Relaxed crystal structures

Co3Ge (Fm-3m), relaxed in r2SCAN:
{"group": "Fm-3m", "cell": {"a": 5.652}, "sites": [["Co", "4a", 0, 0, 0], ["Co", "8c", 0.25, 0.25, 0.25], ["Ge", "4b", 0.5, 0.5, 0.5]]}

Co8Ge (R-3), relaxed in r2SCAN:
{"group": "R-3", "cell": {"a": 6.915, "c": 7.327}, "sites": [["Co", "18f", 0.3334, -0.002, 0.109], ["Co", "6c", 0, 0, 0.3345], ["Ge", "3a", 0, 0, 0]]}

Co4Ge (I4/m), relaxed in r2SCAN:
{"group": "I4/m", "cell": {"a": 6.222, "c": 2.941}, "sites": [["Co", "8h", 0.2, 0.4001, 0], ["Ge", "2a", 0, 0, 0]]}

Co7Ge2 (Im-3m), relaxed in r2SCAN:
{"group": "Im-3m", "cell": {"a": 8.51}, "sites": [["Co", "2a", 0, 0, 0], ["Co", "16f", 0.1691, 0.1691, 0.1691], ["Co", "24h", 0, 0.3383, 0.3383], ["Ge", "12e", 0.3222, 0, 0]]}

Co7Ge2 (C2/m), relaxed in r2SCAN:
{"group": "C2/m", "cell": {"a": 8.865, "b": 2.932, "c": 8.372, "beta": 108.9}, "sites": [["Co", "2a", 0, 0, 0], ["Co", "4i", 0.331, 0, 0.1126], ["Co", "4i", -0.0011, 0, 0.3342], ["Co", "4i", 0.3327, 0, 0.4443], ["Ge", "4i", 0.6634, 0, 0.2218]]}

Co3Ge (Immm), relaxed in r2SCAN:
{"group": "Immm", "cell": {"a": 8.037, "b": 3.941, "c": 2.903}, "sites": [["Co", "2b", 0, 0.5, 0.5], ["Co", "4f", 0.2512, 0.5, 0], ["Ge", "2a", 0, 0, 0]]}

Co5Ge2 (C2/m), relaxed in r2SCAN:
{"group": "C2/m", "cell": {"a": 8.81, "b": 2.941, "c": 6.276, "beta": 96.78}, "sites": [["Co", "2a", 0, 0, 0], ["Co", "4i", 0.7158, 0, 0.1409], ["Co", "4i", 0.1398, 0, 0.428], ["Ge", "4i", 0.4276, 0, 0.2815]]}

Co7Ge (Pm-3), relaxed in r2SCAN:
{"group": "Pm-3", "cell": {"a": 4.485}, "sites": [["Co", "1b", 0.5, 0.5, 0.5], ["Co", "6f", 0.251, 0, 0.5], ["Ge", "1a", 0, 0, 0]]}

Co9Ge (R32), relaxed in r2SCAN:
{"group": "R32", "cell": {"a": 8.564, "c": 10.574}, "sites": [["Co", "18f", 0.1263, 0.7614, 0.9389], ["Co", "18f", 0.8697, 0.8091, 0.8829], ["Co", "9d", 0.4207, 0, 0], ["Co", "9e", 0.814, 0, 0.5], ["Ge", "6c", 0, 0, 0.3234]]}

Co7Ge (Cmcm), relaxed in r2SCAN:
{"group": "Cmcm", "cell": {"a": 7.775, "b": 4.869, "c": 9.532}, "sites": [["Co", "4c", 0, 0.6195, 0.25], ["Co", "8f", 0, 0.254, 0.0006], ["Co", "16h", 0.248, 0.9212, 0.1204], ["Ge", "4c", 0, 0.1216, 0.25]]}

Co7Ge (Cmce), relaxed in r2SCAN:
{"group": "Cmce", "cell": {"a": 7.662, "b": 4.895, "c": 9.527}, "sites": [["Co", "4b", 0.5, 0, 0], ["Co", "8f", 0, 0.8915, 0.2498], ["Co", "16g", 0.2515, 0.1772, 0.1252], ["Ge", "4a", 0, 0, 0]]}

Co5Ge (P21/m), relaxed in r2SCAN:
{"group": "P2_1/m", "cell": {"a": 4.87, "b": 7.198, "c": 4.598, "beta": 122.41}, "sites": [["Co", "2e", 0.3395, 0.25, 0.7451], ["Co", "4f", 0.2856, 0.4209, 0.2488], ["Co", "4f", 0.7837, 0.4198, 0.2512], ["Ge", "2e", 0.8403, 0.25, 0.7511]]}

Co5Ge (Cmmm), relaxed in r2SCAN:
{"group": "Cmmm", "cell": {"a": 3.593, "b": 10.497, "c": 3.604}, "sites": [["Co", "2a", 0, 0, 0], ["Co", "4i", 0, 0.3289, 0], ["Co", "4j", 0, 0.1718, 0.5], ["Ge", "2c", 0.5, 0, 0.5]]}

Co5Ge (C2/m), relaxed in r2SCAN:
{"group": "C2/m", "cell": {"a": 8.524, "b": 3.995, "c": 4.9, "beta": 125.57}, "sites": [["Co", "2c", 0, 0, 0.5], ["Co", "4i", 0.3311, 0, 0.1722], ["Co", "4i", 0.3349, 0, 0.6724], ["Ge", "2a", 0, 0, 0]]}
